Relaxed point defects in ScNbSi (P4/nmm)

Each is one defect in a periodic cell, named by the atoms that it adds and removes. Nearby atoms may have rearranged, and its site needn't be the most stable one. Unless it was free, the lattice is the bulk crystal's, which may come from another functional.

One Sc vacancy (Nb16Sc15Si16, net moment 5.7 μB), relaxed in r2SCAN:
47
Lattice="0 -7.7834 7.3802 -7.7834 0 7.3802 -15.5667 -15.5667 14.7604" pbc="T T T"
Sc -2.919 -2.919 4.778
Si -0.974 -4.863 5.478
Si -4.848 -4.848 5.482
Si -4.863 -0.974 5.478
Nb -4.861 -6.81 7.35
Nb -0.977 -6.81 7.373
Nb -6.81 -4.861 7.35
Nb -6.81 -0.977 7.373
Si -6.81 -6.81 9.233
Sc -8.747 -8.747 9.972
Sc -4.874 -8.747 9.972
Sc -8.747 -4.874 9.972
Sc -6.81 -6.81 12.129
Sc -10.702 -10.702 12.158
Sc -6.81 -10.672 12.165
Sc -10.672 -6.81 12.165
Si -12.646 -12.646 12.858
Si -8.773 -12.631 12.862
Si -12.631 -8.773 12.862
Si -8.758 -8.758 12.858
Nb -8.76 -14.594 14.73
Nb -14.594 -8.76 14.73
Nb -12.644 -14.594 14.753
Nb -14.594 -12.644 14.753
Nb -10.705 -12.64 14.769
Nb -12.64 -10.705 14.769
Nb -8.764 -10.699 14.769
Nb -10.699 -8.764 14.769
Si -14.594 -14.594 16.622
Si -10.71 -14.594 16.669
Si -14.594 -10.71 16.669
Si -10.702 -10.702 16.679
Sc -16.534 -16.534 17.376
Sc -12.653 -16.534 17.376
Sc -16.534 -12.653 17.376
Sc -12.653 -12.653 17.376
Sc -14.594 -18.515 19.545
Sc -18.515 -14.594 19.545
Si -16.557 -16.557 20.242
Nb -18.483 -20.424 22.149
Nb -20.424 -18.483 22.149
Nb -16.547 -18.488 22.149
Nb -18.488 -16.547 22.149
Si -18.478 -22.377 24.049
Si -22.377 -18.478 24.049
Si -18.486 -18.486 24.059
Sc -20.441 -20.441 24.733

One Nb vacancy (Nb15Sc16Si16, net moment 6.6 μB), relaxed in r2SCAN:
47
Lattice="0 -7.7834 7.3802 -7.7834 0 7.3802 -15.5667 -15.5667 14.7604" pbc="T T T"
Sc -2.912 -2.938 4.769
Si -4.865 -1.033 5.445
Si -4.865 -4.877 5.466
Si -0.945 -4.873 5.499
Nb -4.865 -6.81 7.38
Nb -6.805 -4.87 7.38
Nb -2.924 -4.87 7.38
Nb -4.865 -2.926 7.364
Si -6.799 -6.81 9.294
Sc -8.737 -8.763 9.991
Sc -4.865 -8.768 9.998
Sc -8.737 -4.858 9.991
Sc -10.696 -10.683 12.149
Sc -6.817 -10.722 12.149
Sc -10.69 -6.81 12.142
Sc -6.757 -6.81 12.197
Si -12.648 -12.588 12.825
Si -12.648 -8.744 12.846
Si -8.785 -12.656 12.879
Si -8.728 -8.748 12.879
Nb -12.648 -10.695 14.744
Nb -8.749 -14.594 14.777
Nb -14.521 -12.721 14.76
Nb -10.775 -12.721 14.76
Nb -8.756 -10.702 14.76
Nb -14.588 -8.751 14.76
Nb -10.708 -8.751 14.76
Si -14.585 -10.73 16.641
Si -10.711 -10.73 16.641
Si -14.654 -14.594 16.696
Si -10.642 -14.594 16.696
Sc -12.648 -16.486 17.323
Sc -12.648 -12.702 17.323
Sc -16.559 -16.546 17.371
Sc -16.559 -12.642 17.371
Sc -14.6 -18.466 19.53
Sc -14.606 -14.594 19.522
Sc -18.539 -14.594 19.578
Si -16.568 -16.531 20.26
Nb -16.54 -18.486 22.141
Nb -22.304 -16.467 22.141
Nb -18.559 -16.467 22.141
Nb -16.547 -22.377 22.157
Si -22.369 -18.457 24.021
Si -18.494 -18.457 24.021
Si -18.497 -22.377 24.055
Sc -20.431 -20.419 24.759

One Si vacancy (Nb16Sc16Si15, net moment 8.5 μB), relaxed in r2SCAN:
47
Lattice="0 -7.7834 7.3802 -7.7834 0 7.3802 -15.5667 -15.5667 14.7604" pbc="T T T"
Sc -2.919 -2.919 4.761
Si -4.866 -4.866 5.483
Si -0.962 -4.876 5.488
Si -4.876 -0.962 5.488
Nb -4.868 -6.81 7.382
Nb -6.81 -4.868 7.382
Nb -2.912 -4.872 7.378
Nb -4.872 -2.912 7.378
Si -6.81 -6.81 9.297
Sc -8.759 -8.759 10
Sc -4.862 -8.759 10
Sc -8.759 -4.862 10
Sc -10.702 -10.702 12.141
Sc -6.81 -10.718 12.143
Sc -10.718 -6.81 12.143
Sc -6.81 -6.81 12.159
Si -12.659 -12.659 12.868
Si -8.755 -12.649 12.863
Si -12.649 -8.755 12.863
Si -8.745 -8.745 12.868
Nb -12.661 -14.594 14.76
Nb -8.753 -14.594 14.762
Nb -14.594 -12.661 14.76
Nb -10.709 -12.656 14.759
Nb -12.656 -10.709 14.759
Nb -8.749 -10.696 14.759
Nb -14.594 -8.753 14.762
Nb -10.696 -8.749 14.759
Si -10.702 -10.702 16.645
Si -10.734 -14.594 16.672
Si -14.594 -10.734 16.672
Sc -16.589 -16.589 17.378
Sc -12.599 -16.589 17.378
Sc -16.589 -12.599 17.378
Sc -12.599 -12.599 17.378
Sc -14.594 -18.47 19.523
Sc -18.47 -14.594 19.523
Sc -14.594 -14.594 19.529
Si -16.539 -16.539 20.243
Nb -16.526 -22.377 22.14
Nb -16.532 -18.492 22.139
Nb -22.377 -16.526 22.14
Nb -18.492 -16.532 22.139
Si -18.486 -18.486 24.025
Si -18.454 -22.377 24.052
Si -22.377 -18.454 24.052
Sc -20.429 -20.429 24.76
